Relaxed crystal structures

KNOF2 (Pnma), relaxed in r2SCAN:
{"group": "Pnma", "cell": {"a": 6.838, "b": 6.279, "c": 7.309}, "sites": [["K", "4c", 0.1152, 0.25, 0.1172], ["N", "4c", 0.0191, 0.25, 0.7117], ["O", "4c", 0.0485, 0.25, 0.5628], ["F", "8d", 0.1739, 0.0186, 0.8156]]}
